Relaxed structures from a DFT study of interstitial H in amorphous Ga-Zn oxide (Ga:Zn = 5:1)

They can include metastable forms and reference structures, such as a clean host or a free molecule. Learned potentials proposed many of the starting structures, and made any amorphous part.

A periodic cell (Ga60HO102Zn12, charge +1), relaxed in r2SCAN:
175
Lattice="12.8622 0 0 0 12.8622 0 0 0 12.8622" pbc="T T T"
Ga 4.377 1.579 0.037
Ga 4.992 7.689 0.011
O 2.637 2.173 0.143
O 12.238 6.553 0.11
O 9.59 8.306 0.122
O 10.542 1.128 0.295
O 2.11 5.74 0.398
O 7.791 1.16 0.53
O 6.68 8.295 0.492
Ga 2.513 9.874 0.525
O 7.976 5.593 0.581
O 4.992 5.95 0.804
O 1.052 8.741 0.823
Ga 8.213 7.338 0.959
Ga 9.86 9.969 0.999
O 5.692 11.032 1.03
O 0.439 0.323 1.098
O 3.796 8.618 1.07
O 2.806 11.517 1.288
O 10.502 4.72 1.418
O 0.381 3.928 1.476
Ga 3.411 5.473 1.627
Ga 11.589 0.683 1.729
Ga 12.212 5.479 1.674
O 4.57 1.01 1.839
Ga 6.654 9.68 1.8
O 8.329 10.478 1.886
Ga 7.46 1.758 2.21
H 5.75 5.963 2.199
Zn 12.732 8.502 2.336
O 10.956 9.342 2.343
Zn 4.528 11.967 2.263
O 3.259 3.781 2.431
Ga 1.608 12.45 2.408
O 6.182 3.069 2.548
O 10.771 12.121 2.459
Ga 1.458 3.176 2.725
O 8.446 7.772 2.718
Ga 10.33 3.474 2.776
Ga 4.499 2.469 2.934
O 0.563 10.997 2.882
O 11.433 2.017 3.04
O 8.57 3.1 2.982
O 12.798 6.622 2.997
Zn 4.03 8.3 3.014
O 6.091 5.858 3.133
O 1.745 1.453 3.227
O 5.909 8.769 3.217
Zn 8.975 11.849 3.173
O 7.608 0.32 3.338
O 3.408 6.35 3.302
Ga 7.239 4.302 3.646
Ga 11.686 10.9 3.618
Ga 9.604 8.778 3.854
Ga 7.033 7.441 4.097
O 5.301 11.67 4.081
O 2.555 12.063 4.085
O 1.077 4.228 4.248
O 3.178 9.504 4.226
O 10.782 4.432 4.297
O 12.753 9.201 4.303
Ga 1.507 10.25 4.394
O 9.975 10.555 4.383
O 8.105 5.707 4.506
Ga 2.046 5.785 4.514
O 4.203 1.932 4.718
Ga 4.875 5.597 4.733
O 10.611 7.447 4.71
Ga 2.697 0.876 4.765
Ga 6.689 12.582 4.821
Zn 11.304 1.266 4.902
O 5.895 4.055 4.969
Ga 12.466 7.455 4.989
O 12.125 12.326 5.009
Ga 9.797 5.843 5.071
O 8.142 8.567 5.101
Ga 4.392 10.514 5.186
Ga 12.351 4.208 5.252
O 1.479 7.297 5.28
O 5.589 7.079 5.475
O 9.641 0.681 5.649
O 3.36 5.155 5.707
O 7.767 11.471 5.817
Ga 5.488 2.633 6.033
O 6.528 1.082 6.089
O 12.338 2.601 6.108
O 12.368 5.792 6.092
Zn 9.864 11.661 6.067
Ga 7.358 9.742 6.244
O 1.704 0.921 6.301
O 5.544 9.532 6.28
O 1.254 10.634 6.262
Ga 0.499 12.35 6.346
Ga 8.328 1.336 6.734
O 3.81 11.468 6.697
O 8.043 3.127 6.752
O 9.93 5.607 6.913
O 3.081 8.614 7.025
Ga 1.504 7.644 7.146
Ga 4.822 7.894 7.053
O 12.497 8.052 7.066
Ga 0.921 2.335 7.231
O 10.628 10.307 7.179
O 4.768 3.325 7.576
Ga 3.435 4.92 7.56
Ga 11.405 6.601 7.644
Ga 9.06 4.213 7.714
Zn 12.461 10.067 7.66
Ga 2.564 10.291 7.685
O 2.08 3.628 7.901
O 7.863 9.131 7.917
O 12.775 12.14 8.035
O 4.743 6.197 8.101
O 2.021 6.25 8.216
Ga 4.929 11.73 8.169
O 8.788 0.507 8.344
Ga 9.617 9.422 8.362
O 4.537 0.523 8.746
O 1.164 9.432 8.735
O 10.111 7.667 8.763
O 6.56 11.219 8.75
O 10.167 3.243 8.856
O 5.089 8.589 8.88
O 0.654 1.789 8.969
O 8.145 5.251 8.987
Ga 4.881 2.272 9.109
O 12.149 5.747 9.117
O 3.543 10.866 9.218
Ga 9.813 1.537 9.446
Ga 6.675 9.449 9.437
Ga 0.103 0.029 9.715
Ga 1.857 2.996 9.724
Ga 1.026 6.034 9.736
Ga 8.759 6.854 9.742
Zn 8.049 12.077 9.668
O 6.569 2.509 9.836
Ga 5.367 6.861 9.812
O 9.448 10.528 9.848
Ga 7.045 4.268 10.058
Zn 11.085 4.537 10.055
O 7.209 7.728 10.151
Zn 3.418 0.129 10.324
O 11.312 0.838 10.313
O 3.472 2.387 10.277
Ga 3.957 9.464 10.461
O 12.56 11.137 10.51
Ga 0.728 9.471 10.565
O 1.417 4.513 10.668
O 5.75 5.316 10.754
O 1.605 0.049 10.915
O 1.123 7.5 10.87
O 8.836 1.271 11.018
Ga 10.882 10.596 10.989
O 5.609 10.083 11.052
O 9.844 6.186 11.197
O 4.296 7.676 11.174
O 11.727 8.917 11.21
O 2.392 9.842 11.505
O 7.986 3.841 11.643
O 7.622 11.966 11.602
Ga 7.269 2.09 11.739
O 10.745 3.732 11.708
O 4.711 0.079 11.839
Ga 11.372 2.029 11.793
O 0.28 2.35 11.868
Ga 10.943 7.482 12.001
Ga 5.928 11.55 12.139
Ga 9.048 0.016 12.48
Ga 1.341 0.983 12.466
O 5.707 2.787 12.54
Zn 1.392 3.894 12.569
Ga 9.405 4.735 12.559
O 10.175 11.274 12.576
Zn 6.211 4.719 12.689
Ga 1.151 7.189 12.683

A periodic cell (Ga60HO102Zn12, charge +1), relaxed in HSE06:
175
Lattice="12.8622 0 0 0 12.8622 0 0 0 12.8622" pbc="T T T"
Ga 4.377 1.579 0.042
Ga 4.995 7.684 0.019
O 2.639 2.172 0.118
O 12.235 6.56 0.11
O 9.596 8.306 0.131
O 10.555 1.109 0.291
O 2.119 5.747 0.39
O 7.81 1.175 0.541
O 6.683 8.289 0.491
Ga 2.516 9.864 0.53
O 7.989 5.602 0.577
O 4.995 5.95 0.807
O 1.063 8.729 0.823
Ga 8.218 7.34 0.962
Ga 9.853 9.967 1.001
O 5.708 11.033 1.022
O 0.447 0.32 1.11
O 3.804 8.618 1.074
O 2.806 11.495 1.311
O 10.509 4.703 1.409
O 0.396 3.951 1.485
Ga 3.412 5.473 1.622
Ga 11.593 0.679 1.73
Ga 12.202 5.482 1.667
O 4.554 1.013 1.84
Ga 6.653 9.672 1.792
O 8.326 10.463 1.893
Ga 7.473 1.756 2.223
H 5.753 5.952 2.216
Zn 12.724 8.515 2.323
O 10.951 9.354 2.344
Zn 4.54 11.967 2.255
O 3.265 3.781 2.423
Ga 1.61 12.439 2.414
O 10.777 12.123 2.467
O 6.189 3.049 2.575
Ga 1.465 3.186 2.724
O 8.451 7.769 2.72
Ga 10.331 3.475 2.777
Ga 4.499 2.468 2.933
O 0.561 10.995 2.896
O 11.418 2.011 3.036
O 8.573 3.102 2.989
O 12.756 6.635 2.989
Zn 4.029 8.301 3.025
O 6.097 5.846 3.142
O 1.744 1.464 3.222
O 5.914 8.755 3.204
Zn 8.979 11.837 3.168
O 7.614 0.312 3.341
O 3.416 6.341 3.298
Ga 11.686 10.902 3.622
Ga 7.247 4.293 3.659
Ga 9.604 8.777 3.856
Ga 7.04 7.441 4.094
O 5.29 11.681 4.095
O 2.538 12.075 4.095
O 1.082 4.238 4.243
O 3.176 9.516 4.231
O 10.787 4.438 4.29
O 12.76 9.191 4.299
Ga 1.501 10.248 4.401
O 9.982 10.55 4.385
O 8.111 5.706 4.504
Ga 2.077 5.769 4.516
O 4.194 1.938 4.715
Ga 4.901 5.591 4.746
O 10.605 7.45 4.718
Ga 2.683 0.891 4.757
Ga 6.692 12.579 4.821
Zn 11.305 1.261 4.907
Ga 12.466 7.432 4.943
O 5.909 4.05 4.981
O 12.132 12.324 5.018
Ga 9.8 5.844 5.072
O 8.136 8.572 5.093
Ga 12.354 4.215 5.243
Ga 4.382 10.524 5.197
O 1.476 7.271 5.261
O 5.596 7.077 5.481
O 9.647 0.676 5.67
O 3.381 5.148 5.706
O 7.762 11.461 5.809
Ga 5.482 2.623 6.025
O 6.536 1.087 6.076
O 12.349 2.615 6.101
O 12.358 5.799 6.075
Zn 9.862 11.65 6.067
Ga 7.347 9.737 6.24
O 1.696 0.928 6.294
O 5.536 9.523 6.27
O 1.253 10.633 6.266
Ga 0.508 12.348 6.351
Ga 8.33 1.337 6.736
O 3.801 11.447 6.719
O 8.059 3.124 6.753
O 9.936 5.604 6.911
O 3.065 8.593 7.031
Ga 1.499 7.611 7.116
Ga 4.814 7.891 7.052
O 12.513 8.043 7.071
Ga 0.918 2.335 7.23
O 10.63 10.316 7.202
O 4.772 3.308 7.572
Ga 3.442 4.914 7.558
Ga 11.409 6.608 7.636
Zn 12.467 10.059 7.65
Ga 9.064 4.216 7.71
Ga 2.554 10.267 7.697
O 2.09 3.623 7.885
O 7.864 9.14 7.91
O 12.789 12.151 8.038
O 4.735 6.193 8.104
O 2.014 6.236 8.207
Ga 4.908 11.715 8.193
O 8.771 0.524 8.358
Ga 9.613 9.421 8.366
O 6.548 11.202 8.741
O 4.544 0.511 8.767
O 10.168 3.24 8.842
O 10.103 7.667 8.753
O 1.153 9.454 8.752
O 5.087 8.577 8.874
O 0.658 1.804 8.968
O 8.152 5.242 8.992
Ga 4.892 2.262 9.103
O 12.148 5.754 9.11
O 3.538 10.838 9.223
Ga 9.808 1.544 9.448
Ga 6.667 9.438 9.421
Zn 8.038 12.064 9.649
Ga 0.096 0.037 9.715
Ga 1.868 3.009 9.704
Ga 1.022 6.04 9.731
Ga 8.761 6.85 9.736
O 6.565 2.515 9.847
Ga 5.368 6.861 9.81
O 9.447 10.524 9.851
Zn 11.093 4.523 10.034
Ga 7.046 4.269 10.06
O 7.21 7.723 10.127
Zn 3.408 0.167 10.343
O 11.315 0.862 10.304
O 3.475 2.392 10.254
Ga 3.959 9.464 10.475
O 12.549 11.15 10.525
Ga 0.724 9.487 10.572
O 1.409 4.51 10.653
O 5.752 5.318 10.746
O 1.589 0.071 10.917
O 1.114 7.499 10.869
O 8.859 1.308 11.036
O 5.614 10.089 11.043
Ga 10.877 10.598 10.995
O 9.842 6.203 11.198
O 4.314 7.685 11.178
O 11.726 8.926 11.219
O 2.392 9.834 11.514
O 7.974 3.854 11.649
O 7.602 12.026 11.583
O 10.73 3.738 11.693
Ga 11.354 2.036 11.795
Ga 7.28 2.099 11.751
O 4.695 0.073 11.855
O 0.256 2.358 11.905
Ga 10.943 7.489 12.001
Ga 5.926 11.555 12.13
Ga 9.047 0.03 12.474
Ga 1.325 0.994 12.471
O 5.713 2.779 12.548
Ga 9.405 4.746 12.548
Zn 1.393 3.897 12.563
O 10.143 11.27 12.571
Zn 6.211 4.723 12.681
Ga 1.146 7.186 12.677

A periodic cell (Ga60HO102Zn12, charge +1), relaxed in r2SCAN:
175
Lattice="12.8622 0 0 0 12.8622 0 0 0 12.8622" pbc="T T T"
Ga 4.417 1.599 0.03
O 2.659 2.143 0.113
O 12.27 6.553 0.135
O 9.586 8.294 0.083
O 10.529 1.112 0.263
O 6.731 8.26 0.323
O 2.13 5.675 0.366
O 7.748 1.179 0.469
Ga 2.518 9.865 0.585
O 8.054 5.531 0.664
O 4.939 5.925 0.658
O 1.101 8.683 0.848
Ga 8.238 7.293 0.934
O 5.711 11.001 0.943
O 3.872 8.659 1.012
Ga 9.862 9.964 0.96
O 0.462 0.286 1.098
O 2.834 11.513 1.327
O 10.538 4.651 1.372
O 0.397 3.872 1.481
Ga 3.475 5.483 1.624
Ga 11.592 0.651 1.686
Ga 12.224 5.414 1.656
Ga 6.653 9.632 1.706
O 4.619 1.019 1.805
O 8.316 10.451 1.827
Ga 7.469 1.775 2.167
Zn 4.604 11.979 2.184
Zn 12.702 8.41 2.271
O 10.98 9.323 2.278
O 3.271 3.781 2.429
O 10.79 12.069 2.398
Ga 1.648 12.443 2.442
O 6.176 3.095 2.488
Ga 1.492 3.164 2.734
O 8.47 7.761 2.66
Ga 10.317 3.441 2.757
Ga 4.51 2.477 2.897
O 8.552 3.118 2.933
O 0.607 11.008 2.948
O 11.41 1.97 3.003
O 12.715 6.568 2.995
Zn 4.053 8.252 2.986
O 3.186 6.482 3.132
O 5.928 8.721 3.123
Zn 8.988 11.809 3.105
O 1.752 1.418 3.233
O 7.661 0.32 3.274
O 5.936 5.868 3.361
Ga 7.181 4.358 3.562
Ga 11.691 10.851 3.56
Ga 9.598 8.732 3.848
Ga 7.039 7.356 3.959
O 5.354 11.71 4.002
O 2.668 12.043 4.145
O 12.75 9.108 4.235
O 3.199 9.486 4.222
O 1.158 4.2 4.281
O 10.829 4.405 4.253
O 9.984 10.508 4.318
O 8.173 5.684 4.414
Ga 1.483 10.102 4.386
Ga 2.188 5.753 4.488
O 4.222 1.894 4.654
O 10.608 7.426 4.73
Ga 2.701 0.879 4.784
Ga 6.777 12.544 4.761
Zn 11.284 1.245 4.857
Ga 12.485 7.346 4.887
Ga 5.147 5.522 5.035
O 8.086 8.517 5.016
O 12.065 12.277 5
O 6.067 3.927 5.072
Ga 9.828 5.792 5.058
Ga 4.232 10.765 5.094
Ga 12.392 4.18 5.219
O 1.501 7.232 5.253
O 9.632 0.674 5.623
O 7.846 11.422 5.737
O 3.473 5.191 5.752
O 5.7 7.064 5.785
Ga 5.498 2.477 5.979
Zn 9.916 11.647 6
O 6.57 0.977 6.08
O 12.284 2.568 6.061
O 12.366 5.765 6.061
Ga 7.351 9.72 6.148
O 5.505 9.763 6.194
O 1.224 10.574 6.224
O 1.649 0.887 6.279
Ga 0.466 12.289 6.31
Ga 8.348 1.325 6.734
O 3.71 11.555 6.732
O 8.016 3.093 6.874
O 9.938 5.573 6.904
Ga 4.855 8.185 6.918
Ga 1.526 7.566 7.086
O 12.553 8.021 7.068
O 3.071 8.616 7.063
O 10.633 10.252 7.089
Ga 0.815 2.259 7.218
O 4.514 3.025 7.39
Ga 3.337 4.712 7.577
Ga 11.421 6.595 7.599
Zn 12.439 10.001 7.64
Ga 2.499 10.289 7.69
Ga 9.032 4.234 7.762
O 7.847 9.085 7.836
O 1.857 3.631 7.87
O 12.783 12.095 8.018
O 2.098 6.266 8.232
Ga 4.909 11.739 8.155
O 8.796 0.49 8.335
Ga 9.598 9.425 8.296
O 10.163 7.688 8.705
O 5.339 8.138 8.742
O 6.541 11.155 8.686
O 4.588 5.223 8.803
O 1.132 9.493 8.777
O 4.676 0.495 8.89
O 10.174 3.256 8.864
O 0.569 1.744 8.966
O 8.132 5.369 8.993
Ga 4.84 2.33 9.058
O 12.165 5.759 9.086
O 3.629 10.684 9.152
Ga 6.625 9.402 9.327
Ga 9.791 1.55 9.437
Zn 8.048 12.032 9.595
Ga 1.736 2.988 9.715
Ga 1.034 6.058 9.716
O 9.508 10.596 9.73
Ga 0.078 12.856 9.704
O 6.472 2.737 9.818
Ga 4.915 6.64 9.847
Ga 8.912 6.858 9.764
Zn 11.183 4.493 10.029
Ga 6.947 4.482 10.102
O 3.385 2.39 10.189
O 11.273 0.812 10.308
Zn 3.419 0.276 10.358
O 7.766 8.231 10.369
Ga 0.684 9.495 10.592
Ga 3.849 9.544 10.602
O 12.542 11.166 10.554
O 1.326 4.512 10.656
O 1.616 0.028 10.891
O 1.117 7.514 10.875
O 8.768 1.293 10.974
O 6.147 5.854 10.983
O 5.59 10.025 10.992
Ga 10.853 10.615 10.956
O 4.115 7.731 11.14
O 9.908 6.178 11.223
O 11.715 8.935 11.212
H 7.562 8.269 11.323
O 7.633 11.916 11.527
O 7.995 3.896 11.607
O 2.313 9.939 11.571
Ga 7.252 2.175 11.675
O 10.774 3.702 11.67
O 4.73 0.087 11.842
Ga 11.395 2.001 11.775
O 0.309 2.317 11.841
Ga 10.991 7.485 12.029
Ga 5.94 11.541 12.063
Ga 9.005 0.033 12.427
Ga 1.357 0.942 12.461
O 5.693 2.854 12.49
Ga 9.447 4.697 12.544
O 10.133 11.277 12.535
Zn 1.433 3.867 12.569
Ga 1.202 7.142 12.68
Zn 6.305 4.746 12.842
Ga 4.989 7.626 12.817

A periodic cell (Ga60HO102Zn12, charge +1), relaxed in HSE06:
175
Lattice="12.8622 0 0 0 12.8622 0 0 0 12.8622" pbc="T T T"
Ga 4.415 1.602 0.034
O 2.658 2.14 0.09
O 12.267 6.561 0.132
O 9.597 8.304 0.084
O 10.535 1.094 0.261
O 2.139 5.678 0.34
O 6.735 8.264 0.32
O 7.763 1.191 0.484
O 8.067 5.551 0.639
Ga 2.518 9.861 0.584
O 4.942 5.935 0.664
O 1.112 8.673 0.843
Ga 8.247 7.306 0.925
O 5.727 11.011 0.945
O 3.882 8.674 1.01
Ga 9.862 9.969 0.963
O 0.464 0.284 1.111
O 2.827 11.498 1.342
O 10.543 4.638 1.361
O 0.41 3.895 1.489
Ga 12.217 5.417 1.646
Ga 3.468 5.484 1.609
Ga 11.591 0.647 1.688
Ga 6.652 9.631 1.699
O 4.597 1.025 1.806
O 8.318 10.433 1.835
Ga 7.482 1.771 2.184
Zn 4.604 11.982 2.183
Zn 12.701 8.419 2.261
O 10.982 9.334 2.276
O 3.275 3.782 2.417
O 10.791 12.067 2.4
Ga 1.648 12.438 2.449
O 6.183 3.07 2.535
Ga 1.5 3.175 2.733
O 8.487 7.751 2.654
Ga 10.318 3.444 2.755
Ga 4.505 2.477 2.898
O 8.556 3.122 2.933
O 11.392 1.964 2.998
O 12.69 6.575 2.979
Zn 4.052 8.256 2.989
O 0.605 11.011 2.965
O 3.176 6.484 3.11
O 5.937 8.703 3.106
Zn 8.989 11.796 3.105
O 1.753 1.431 3.227
O 7.666 0.312 3.282
O 5.945 5.859 3.4
Ga 7.187 4.345 3.591
Ga 11.69 10.854 3.56
Ga 9.602 8.728 3.848
Ga 7.058 7.346 3.936
O 5.342 11.72 4.017
O 2.661 12.058 4.146
O 10.841 4.408 4.244
O 12.763 9.097 4.227
O 3.196 9.498 4.225
O 1.169 4.212 4.277
O 9.993 10.498 4.319
O 8.191 5.678 4.408
Ga 1.48 10.101 4.393
Ga 2.222 5.745 4.483
O 4.21 1.908 4.656
O 10.61 7.427 4.728
Ga 2.691 0.892 4.775
Ga 6.778 12.54 4.764
Zn 11.28 1.243 4.863
Ga 12.489 7.33 4.852
O 8.08 8.514 5
O 12.067 12.277 5.006
O 6.093 3.923 5.107
Ga 5.19 5.519 5.085
Ga 9.841 5.791 5.056
Ga 4.228 10.766 5.104
Ga 12.403 4.187 5.209
O 1.499 7.204 5.243
O 9.635 0.668 5.643
O 3.496 5.187 5.749
O 7.84 11.404 5.723
O 5.711 7.057 5.838
Ga 5.493 2.468 5.978
O 12.351 5.772 6.043
Zn 9.912 11.636 5.999
O 6.575 0.979 6.072
O 12.296 2.58 6.051
Ga 7.34 9.705 6.138
O 5.498 9.752 6.187
O 1.223 10.575 6.224
O 1.641 0.89 6.268
Ga 0.47 12.288 6.311
Ga 8.348 1.322 6.74
O 3.706 11.533 6.747
O 8.034 3.085 6.884
O 9.943 5.572 6.9
Ga 4.846 8.188 6.932
Ga 1.52 7.542 7.066
O 12.564 8.015 7.076
O 3.058 8.599 7.068
O 10.63 10.261 7.115
Ga 0.812 2.253 7.214
O 4.535 3.025 7.397
Ga 3.34 4.711 7.571
Ga 11.421 6.601 7.592
Zn 12.442 9.998 7.631
Ga 2.492 10.271 7.695
O 1.873 3.617 7.849
Ga 9.042 4.235 7.758
O 7.842 9.096 7.83
O 12.792 12.111 8.017
O 2.077 6.249 8.217
Ga 4.89 11.729 8.176
Ga 9.588 9.424 8.301
O 8.78 0.5 8.35
O 10.152 7.688 8.695
O 6.524 11.146 8.689
O 4.568 5.237 8.8
O 5.332 8.139 8.751
O 1.123 9.515 8.787
O 4.66 0.488 8.894
O 10.177 3.247 8.851
O 0.573 1.757 8.963
O 8.146 5.358 8.998
Ga 4.849 2.319 9.057
O 12.157 5.765 9.079
O 3.627 10.656 9.153
Ga 6.619 9.397 9.322
Ga 9.784 1.553 9.442
Zn 8.039 12.022 9.588
Ga 0.071 0.003 9.702
Ga 1.752 2.998 9.688
Ga 1.025 6.059 9.707
O 9.499 10.583 9.742
O 6.467 2.734 9.833
Ga 4.915 6.638 9.849
Ga 8.915 6.854 9.759
Zn 11.199 4.468 10.007
Ga 6.958 4.472 10.098
O 3.389 2.399 10.176
O 11.274 0.833 10.301
Zn 3.409 0.301 10.377
O 7.756 8.218 10.359
O 1.308 4.502 10.633
Ga 0.68 9.51 10.593
Ga 3.852 9.539 10.611
O 12.53 11.176 10.557
O 1.599 0.047 10.895
O 1.111 7.511 10.868
O 8.781 1.318 10.992
O 6.143 5.837 10.969
O 5.587 10.033 10.996
Ga 10.848 10.618 10.96
O 4.13 7.733 11.145
O 9.908 6.196 11.223
O 11.718 8.945 11.216
H 7.556 8.261 11.309
O 7.615 11.959 11.521
O 7.992 3.904 11.61
O 2.312 9.931 11.572
Ga 7.26 2.184 11.694
O 10.762 3.705 11.656
Ga 11.376 2.005 11.779
O 4.719 0.087 11.854
O 0.282 2.318 11.882
Ga 10.993 7.494 12.025
Ga 5.936 11.548 12.063
Ga 9.002 0.043 12.426
Ga 1.339 0.95 12.469
O 5.701 2.85 12.509
Ga 9.45 4.709 12.531
O 10.11 11.275 12.531
Zn 1.43 3.865 12.557
Ga 1.198 7.139 12.668
Zn 6.306 4.763 12.824
Ga 4.991 7.632 12.825

A periodic cell (Ga60HO102Zn12, charge +1), relaxed in r2SCAN:
175
Lattice="12.8622 0 0 0 12.8622 0 0 0 12.8622" pbc="T T T"
Ga 4.416 1.584 0.068
O 2.668 2.156 0.12
O 12.277 6.559 0.143
O 9.576 8.301 0.111
O 10.528 1.122 0.276
O 2.137 5.688 0.361
O 6.723 8.28 0.357
O 7.764 1.159 0.499
O 8.024 5.556 0.626
O 4.943 5.931 0.602
Ga 2.513 9.886 0.567
O 1.099 8.702 0.842
Ga 8.22 7.304 0.976
O 3.866 8.678 1.01
Ga 9.863 9.969 0.995
O 5.7 11.028 1.008
O 0.439 0.318 1.085
O 2.821 11.537 1.301
O 10.532 4.696 1.403
O 0.392 3.899 1.468
Ga 3.498 5.483 1.6
Ga 11.579 0.662 1.708
Ga 12.237 5.448 1.681
Ga 6.653 9.649 1.748
O 4.6 1.007 1.85
O 8.315 10.477 1.844
Ga 7.456 1.761 2.193
Zn 12.737 8.47 2.312
O 10.97 9.321 2.316
Zn 4.553 11.961 2.263
O 3.283 3.793 2.43
O 10.771 12.091 2.432
Ga 1.607 12.454 2.411
O 6.169 3.086 2.468
Ga 1.493 3.182 2.715
O 8.434 7.793 2.694
Ga 10.316 3.456 2.769
Ga 4.511 2.482 2.936
O 8.549 3.123 2.917
O 0.571 10.985 2.86
O 11.407 1.987 3.018
O 12.765 6.604 3.01
Zn 4.043 8.268 2.977
O 3.207 6.49 3.106
Zn 8.969 11.831 3.141
O 1.76 1.448 3.216
O 5.911 8.763 3.172
O 7.614 0.316 3.32
O 5.959 5.864 3.259
Ga 7.184 4.375 3.527
Ga 11.688 10.862 3.587
Ga 9.583 8.752 3.871
Ga 6.997 7.367 4.024
O 5.3 11.682 4.087
O 2.543 12.046 4.094
O 1.109 4.227 4.237
O 3.2 9.49 4.223
O 10.809 4.415 4.271
O 12.768 9.176 4.274
O 9.969 10.53 4.347
O 8.16 5.691 4.418
Ga 2.11 5.798 4.409
Ga 1.518 10.221 4.369
O 4.217 1.895 4.702
O 10.616 7.443 4.718
Ga 2.697 0.862 4.76
Ga 6.725 12.55 4.814
Zn 11.297 1.242 4.873
Ga 5.07 5.517 4.884
Ga 12.484 7.417 4.935
O 6.026 3.936 5.004
O 12.113 12.293 4.99
Ga 9.817 5.821 5.05
O 8.102 8.509 5.068
Ga 12.38 4.197 5.222
Ga 4.38 10.534 5.186
O 1.499 7.262 5.253
O 9.627 0.677 5.622
O 3.414 5.136 5.606
O 5.676 7.049 5.628
O 7.791 11.415 5.788
Ga 5.507 2.543 6.017
Zn 9.868 11.653 6.028
O 6.556 1.016 6.115
O 12.308 2.582 6.068
O 12.363 5.78 6.068
Ga 7.357 9.688 6.22
O 1.257 10.589 6.248
O 1.684 0.888 6.285
O 5.531 9.575 6.312
Ga 0.494 12.302 6.324
Ga 8.35 1.344 6.738
O 3.777 11.482 6.707
O 8.023 3.118 6.862
O 9.93 5.613 6.902
O 12.539 8.044 7.046
Ga 1.523 7.592 7.09
Ga 4.866 7.892 7.056
O 3.109 8.563 7.102
O 10.652 10.294 7.114
Ga 0.857 2.273 7.205
O 4.684 3.248 7.494
Ga 3.328 4.825 7.455
Ga 11.43 6.603 7.601
Zn 12.47 10.03 7.631
Ga 9.059 4.25 7.741
Ga 2.555 10.255 7.685
O 1.989 3.592 7.838
O 7.896 9.126 7.915
O 12.779 12.129 8.023
O 4.576 6.043 8.1
O 1.95 6.199 8.18
Ga 4.929 11.729 8.155
O 8.823 0.505 8.332
Ga 9.647 9.465 8.339
O 10.197 7.717 8.724
O 6.569 11.236 8.746
O 4.59 0.514 8.798
O 5.384 8.319 8.841
O 1.15 9.479 8.765
O 10.162 3.264 8.874
O 0.609 1.778 8.961
O 8.186 5.375 9.018
Ga 4.886 2.302 9.066
O 12.122 5.759 9.108
O 3.627 10.731 9.176
Ga 9.814 1.552 9.446
Ga 6.698 9.493 9.404
Ga 0.102 0.018 9.704
Ga 1.806 3.005 9.688
Ga 0.991 6.058 9.726
Zn 8.079 12.095 9.655
O 6.541 2.652 9.814
Ga 4.972 6.722 9.761
Ga 8.958 6.883 9.779
O 9.523 10.618 9.786
Ga 7.069 4.388 10.092
Zn 11.146 4.501 10.057
O 3.45 2.433 10.209
O 11.302 0.835 10.316
Zn 3.438 0.268 10.355
O 7.751 8.183 10.422
O 1.378 4.517 10.636
Ga 0.709 9.495 10.584
Ga 3.896 9.542 10.581
O 12.573 11.173 10.551
O 5.923 5.585 10.801
O 1.632 0.062 10.892
O 1.118 7.513 10.875
O 8.777 1.25 10.979
O 5.61 10.057 11.046
Ga 10.891 10.632 10.992
O 4.155 7.724 11.127
O 9.922 6.188 11.249
O 11.73 8.945 11.236
H 7.652 8.293 11.386
O 8.009 3.868 11.642
O 2.342 9.924 11.551
O 7.649 11.896 11.588
Ga 7.265 2.129 11.71
O 10.761 3.704 11.697
O 4.753 0.105 11.836
Ga 11.406 2.01 11.796
O 0.312 2.345 11.851
Ga 10.995 7.505 12.064
Ga 5.946 11.555 12.128
Ga 9.026 0.014 12.466
Ga 1.36 0.971 12.463
O 5.706 2.82 12.5
Zn 1.43 3.891 12.559
Ga 9.454 4.716 12.58
O 10.17 11.281 12.575
Ga 1.205 7.156 12.687
Zn 6.273 4.709 12.822
Ga 4.983 7.656 12.823
